Relaxed point defects in YPt3 (Pm-3m)

Each is one defect in a periodic cell, named by the atoms that it adds and removes. Nearby atoms may have rearranged, and its site needn't be the most stable one. Unless it was free, the lattice is the bulk crystal's, which may come from another functional.

One Pt vacancy (Pt35Y12), relaxed in r2SCAN:
47
Lattice="4.0965 8.1929 4.0965 4.0965 4.0965 -8.1929 -8.1929 4.0965 4.0965" pbc="T T T"
Y 4.094 4.183 -8.103
Y 4.099 8.107 -4.187
Pt 2.049 2.077 -4.116
Pt 2.002 6.137 -4.118
Pt -2.058 6.174 -4.071
Y 0 8.193 -4.096
Pt 6.145 10.241 -4.096
Pt 4.091 6.143 -2.073
Pt 2.057 8.162 -2.071
Pt 0.017 10.24 -2.052
Pt 4.078 10.185 -2.083
Pt 6.092 12.304 -2.05
Pt 0.005 2.05 -2.023
Pt -2.035 4.085 -2.009
Pt 2.048 4.096 -2.048
Pt 0.001 6.083 -1.994
Pt -4.1 6.17 -2.05
Pt -2.003 8.212 -2.041
Pt -1.995 12.275 -2.046
Pt 2.048 12.289 -2.048
Y -4.101 8.276 -0.088
Pt -2.048 6.145 0
Pt 2.047 6.116 0.02
Y 0.029 8.176 0.009
Y 4.096 8.193 0
Pt -2.008 10.24 -0.033
Pt 2.048 10.23 0.003
Y 0.024 12.303 0.013
Y 4.07 12.274 0.005
Y 0.005 4.013 0.088
Pt -2.093 4.077 2.041
Pt 0.003 6.12 2.05
Pt -4.098 6.206 1.994
Pt -2.062 8.204 2.009
Pt 0 10.241 2.048
Pt -2.067 12.282 2.016
Pt -6.154 4.127 2.071
Pt 2.067 8.201 2.081
Pt -2.038 6.115 4.071
Pt -6.099 6.153 4.118
Y -4.07 8.208 4.091
Y -0.024 8.18 4.084
Pt 2.008 10.242 4.129
Pt -2.048 10.252 4.094
Y -0.029 12.306 4.088
Pt -0.017 10.243 6.148
Pt -4.078 10.298 6.18
